Relaxed structures from a DFT study of the aqueous cleavage of the Si-N bond of Si(NHSiH3)2(NH2)-NHSiH3 (a cluster model of silicon nitride) by water; 3 further explicit waters

They can include metastable forms and fragments. Learned potentials proposed many of the starting structures.

The reactants' complex (22 H, 4 N, 4 O and 4 Si atoms, singlet), relaxed in B3LYP-D4 in a continuum of water:
34
pbc="F F F"
N 1.841 1.279 0.539
Si 0.959 -0.183 0.864
N -0.084 0.091 2.203
Si -1.768 -0.288 2.291
N 1.944 -1.547 1.236
Si 1.757 -2.608 2.588
N 0.032 -0.59 -0.52
Si -0.124 -2.165 -1.214
O 0.65 1.824 -3.482
O 0.242 2.979 -0.935
O -2.307 2.014 -1.152
O -1.919 0.637 -3.49
H 2.189 1.773 1.363
H 2.622 1.182 -0.115
H 0.313 0.53 3.035
H -2.207 -0.086 3.693
H -2.604 0.581 1.418
H -2.04 -1.69 1.887
H 2.747 -1.732 0.634
H 2.722 -3.724 2.423
H 2.032 -1.945 3.891
H 0.383 -3.167 2.665
H -0.468 0.161 -0.998
H -1.159 -2.085 -2.277
H 1.136 -2.655 -1.832
H -0.548 -3.176 -0.214
H 0.57 2.296 -2.626
H -0.208 1.353 -3.565
H -1.406 2.389 -0.993
H 0.406 3.902 -0.689
H 0.827 2.419 -0.341
H -2.509 1.498 -0.355
H -2.126 1.051 -2.615
H -1.894 -0.316 -3.318

The products' complex (22 H, 4 N, 4 O and 4 Si atoms, singlet), relaxed in B3LYP-D4 in a continuum of water:
34
pbc="F F F"
N 1.982 1.069 -1.036
Si 0.758 -0.521 -0.73
N -0.569 0.471 -1.269
Si -2.151 -0.132 -1.583
N 1.248 -0.514 0.951
Si 0.784 -1.738 2.075
N -0.551 1.864 2.022
Si -2.267 2.033 1.811
O 1.021 3.531 0.414
O -0.316 -1.876 -0.465
O 1.758 -1.281 -1.859
O 0.797 -3.949 -2.106
H 2.008 1.31 -2.03
H 1.699 1.923 -0.529
H -0.43 1.46 -1.463
H -2.908 -0.577 -0.385
H -2.924 1.001 -2.172
H -2.199 -1.234 -2.58
H 1.989 0.11 1.267
H 1.517 -1.436 3.34
H 1.159 -3.125 1.693
H -0.662 -1.728 2.412
H -0.11 1.03 1.614
H -2.56 2.36 0.396
H -3.055 0.823 2.172
H -2.707 3.154 2.678
H 1.526 -2.211 -2.044
H 0.409 3.013 1.007
H 0.362 -4.256 -2.916
H 1.317 -4.706 -1.793
H -0.088 -2.703 -0.921
H 2.948 0.861 -0.769
H 0.434 4.014 -0.187
H -0.219 1.96 2.984

An intermediate (22 H, 4 N, 4 O and 4 Si atoms, singlet), relaxed in B3LYP-D4 in a continuum of water:
34
pbc="F F F"
N -1.737 -0.8 0.57
Si -0.085 -0.459 -0.621
N -0.3 -2.068 -1.259
Si 0.636 -2.829 -2.489
N -0.96 0.904 -1.279
Si -0.546 1.795 -2.691
N 0.835 -0.217 0.87
Si 2.526 -0.57 1.009
O 0.517 2.583 1.342
O -0.612 -0.411 3.722
O 1.305 -0.234 -1.661
O -1.857 1.673 2.376
H -1.608 -1.596 1.201
H -1.964 0.01 1.162
H -1.07 -2.636 -0.914
H 2.064 -3.041 -2.135
H 0.036 -4.177 -2.704
H 0.607 -2.129 -3.802
H -1.847 1.176 -0.859
H 0.755 2.511 -2.576
H -0.474 0.972 -3.928
H -1.603 2.823 -2.895
H 0.346 -0.375 1.756
H 2.863 -0.542 2.457
H 2.92 -1.903 0.481
H 3.366 0.448 0.327
H 1.799 0.592 -1.579
H 0.414 3.045 0.496
H -1.075 0.372 3.346
H -1.07 2.153 2.017
H 0.066 -0.041 4.306
H -2.57 -1.002 0.011
H -2.381 2.335 2.852
H 0.705 1.64 1.093

An intermediate (22 H, 4 N, 4 O and 4 Si atoms, singlet), relaxed in B3LYP-D4 in a continuum of water:
34
pbc="F F F"
N 2.186 -0.298 0.224
Si 0.19 -0.146 -0.148
N 0.265 -1.427 -1.318
Si 1.551 -2.362 -1.998
N 0.417 1.468 -0.787
Si 0.466 1.901 -2.455
N -1.852 0.036 -0.551
Si -2.524 1.61 -0.014
O -2.468 -0.732 2.504
O 0.605 1.65 3.004
O -0.119 -0.343 1.414
O 1.149 -2.28 2.696
H 2.818 -0.134 -0.566
H 2.456 -1.184 0.663
H -0.638 -1.728 -1.68
H 2.217 -3.245 -1.002
H 2.616 -1.495 -2.57
H 0.977 -3.204 -3.073
H 0.928 2.105 -0.173
H 0.41 3.38 -2.577
H 1.687 1.436 -3.173
H -0.702 1.304 -3.15
H -2.041 -0.084 -1.552
H -3.953 1.403 0.324
H -2.431 2.547 -1.152
H -1.803 2.114 1.166
H -1.56 -0.573 2.098
H -2.581 -0.019 3.149
H 0.328 0.9 2.399
H 0.652 -1.559 2.205
H 0.007 2.376 2.772
H 2.411 0.423 0.915
H 0.669 -3.094 2.491
H -2.332 -0.741 -0.085

A reactant or product on its own (11 H, 3 N, 1 O and 3 Si atoms, singlet), relaxed in B3LYP-D4 in a continuum of water:
18
pbc="F F F"
N -0.908 2.282 0.725
Si -0.039 0.852 0.392
O 1.578 1.223 0.416
N -0.552 -0.318 1.538
Si -0.67 -2.025 1.279
N -0.166 0.119 -1.161
Si 1.08 -0.267 -2.295
H -1.897 2.241 0.961
H -0.686 3.147 0.236
H 1.925 1.67 1.201
H -0.767 0.008 2.481
H 0.583 -2.592 0.719
H -1.77 -2.389 0.347
H -0.94 -2.664 2.592
H -1.113 -0.096 -1.474
H 1.753 0.937 -2.852
H 2.137 -1.117 -1.688
H 0.452 -1.01 -3.417
